Relaxed crystal structures

Ni2MnTe6 (P-31m), relaxed in r2SCAN+rVV10:
{"group": "P-31m", "cell": {"a": 6.73, "c": 5.481}, "sites": [["Mn", "1a", 0, 0, 0], ["Ni", "2c", "1/3", "2/3", 0], ["Te", "6k", 0.3437, 0, 0.2472]]}

CoMnTa2Te4 (Pmn21), relaxed in r2SCAN+rVV10:
{"group": "Pmn2_1", "cell": {"a": 8.004, "b": 7.463, "c": 6.287}, "sites": [["Ta", "4b", 0.2956, -0.009, 0], ["Mn", "2a", 0, 0.1323, 0.1557], ["Co", "2a", 0, 0.9032, 0.8609], ["Te", "4b", 0.2704, 0.314, 0.2393], ["Te", "2a", 0, 0.2271, 0.7397], ["Te", "2a", 0, 0.7806, 0.2479]]}

MnTaTe2 (P3m1), relaxed in r2SCAN+rVV10:
{"group": "P3m1", "cell": {"a": 4.193, "c": 6.763}, "sites": [["Ta", "1a", 0, 0, 0], ["Mn", "1b", "1/3", "2/3", 0.8558], ["Te", "1b", "1/3", "2/3", 0.2405], ["Te", "1c", "2/3", "1/3", 0.7186]]}

Co3MnTa4Te8 (P3m1), relaxed in r2SCAN+rVV10:
{"group": "P3m1", "cell": {"a": 8.042, "c": 6.909}, "sites": [["Mn", "1a", 0, 0, 0.852], ["Co", "3d", 0.5014, 0.4986, 0.8898], ["Ta", "3d", 0.8295, 0.1705, 0.0066], ["Ta", "1b", "1/3", "2/3", 0.0168], ["Te", "1a", 0, 0, 0.2333], ["Te", "3d", 0.4995, 0.5005, 0.2548], ["Te", "3d", 0.1725, 0.8275, 0.7228], ["Te", "1c", "2/3", "1/3", 0.7171]]}

MnHf3Te4 (P-3m1), relaxed in r2SCAN+rVV10:
{"group": "P-3m1", "cell": {"a": 3.831, "c": 17.472}, "sites": [["Mn", "1a", 0, 0, 0], ["Hf", "2d", "1/3", "2/3", 0.105], ["Hf", "1b", 0, 0, 0.5], ["Te", "2d", "1/3", "2/3", 0.7938], ["Te", "2d", "1/3", "2/3", 0.3965]]}

MnHf3Te4 (P-3m1), no spin, relaxed in r2SCAN+rVV10:
{"group": "P-3m1", "cell": {"a": 3.869, "c": 16.592}, "sites": [["Mn", "1a", 0, 0, 0], ["Hf", "2d", "1/3", "2/3", 0.0858], ["Hf", "1b", 0, 0, 0.5], ["Te", "2d", "1/3", "2/3", 0.8054], ["Te", "2d", "1/3", "2/3", 0.392]]}

CrMo5Te6 (Pm), relaxed in r2SCAN+rVV10:
{"group": "Pm", "cell": {"a": 9.127, "b": 4.57, "c": 9.012, "beta": 120.28}, "sites": [["Cr", "1b", 0.194, 0.5, 0.052], ["Mo", "1b", 0.9225, 0.5, 0.1217], ["Mo", "1b", 0.8412, 0.5, 0.8065], ["Mo", "1a", 0.7868, 0, 0.9373], ["Mo", "1a", 0.0281, 0, 0.8574], ["Mo", "1a", 0.1107, 0, 0.1768], ["Te", "1a", 0.3743, 0, 0.1021], ["Te", "1a", 0.8718, 0, 0.2824], ["Te", "1a", 0.6907, 0, 0.5905], ["Te", "1b", 0.5773, 0.5, 0.8777], ["Te", "1b", 0.0889, 0.5, 0.7134], ["Te", "1b", 0.263, 0.5, 0.3801]]}

CrTaMo4Te6 (Pm), relaxed in r2SCAN+rVV10:
{"group": "Pm", "cell": {"a": 9.148, "b": 4.548, "c": 9.053, "beta": 120.3}, "sites": [["Cr", "1b", 0.194, 0.5, 0.052], ["Mo", "1b", 0.9169, 0.5, 0.1234], ["Mo", "1b", 0.8399, 0.5, 0.804], ["Ta", "1a", 0.7664, 0, 0.9304], ["Mo", "1a", 0.0236, 0, 0.8533], ["Mo", "1a", 0.1003, 0, 0.1717], ["Te", "1a", 0.3707, 0, 0.1043], ["Te", "1a", 0.8672, 0, 0.2855], ["Te", "1a", 0.6903, 0, 0.5819], ["Te", "1b", 0.5657, 0.5, 0.8689], ["Te", "1b", 0.092, 0.5, 0.715], ["Te", "1b", 0.2588, 0.5, 0.3775]]}

CrMo5Te8 (P1), relaxed in r2SCAN+rVV10:
{"group": "P1", "cell": {"a": 7.278, "b": 7.047, "c": 7.052, "alpha": 94.08, "beta": 94, "gamma": 92.18}, "sites": [["Cr", "1a", 0.222, 0.417, 0.546], ["Mo", "1a", 0.5598, 0.2659, 0.4073], ["Mo", "1a", 0.4348, 0.5573, 0.2392], ["Mo", "1a", 0.7766, 0.6024, 0.4494], ["Mo", "1a", 0.4733, 0.7674, 0.5757], ["Mo", "1a", 0.6004, 0.4734, 0.7408], ["Te", "1a", 0.3934, 0.139, 0.7239], ["Te", "1a", 0.7497, 0.3942, 0.1072], ["Te", "1a", 0.1367, 0.7373, 0.3761], ["Te", "1a", 0.6381, 0.8957, 0.2554], ["Te", "1a", 0.2839, 0.6378, 0.8705], ["Te", "1a", 0.8958, 0.2716, 0.6121], ["Te", "1a", 0.2261, 0.2244, 0.2059], ["Te", "1a", 0.8036, 0.8139, 0.789]]}
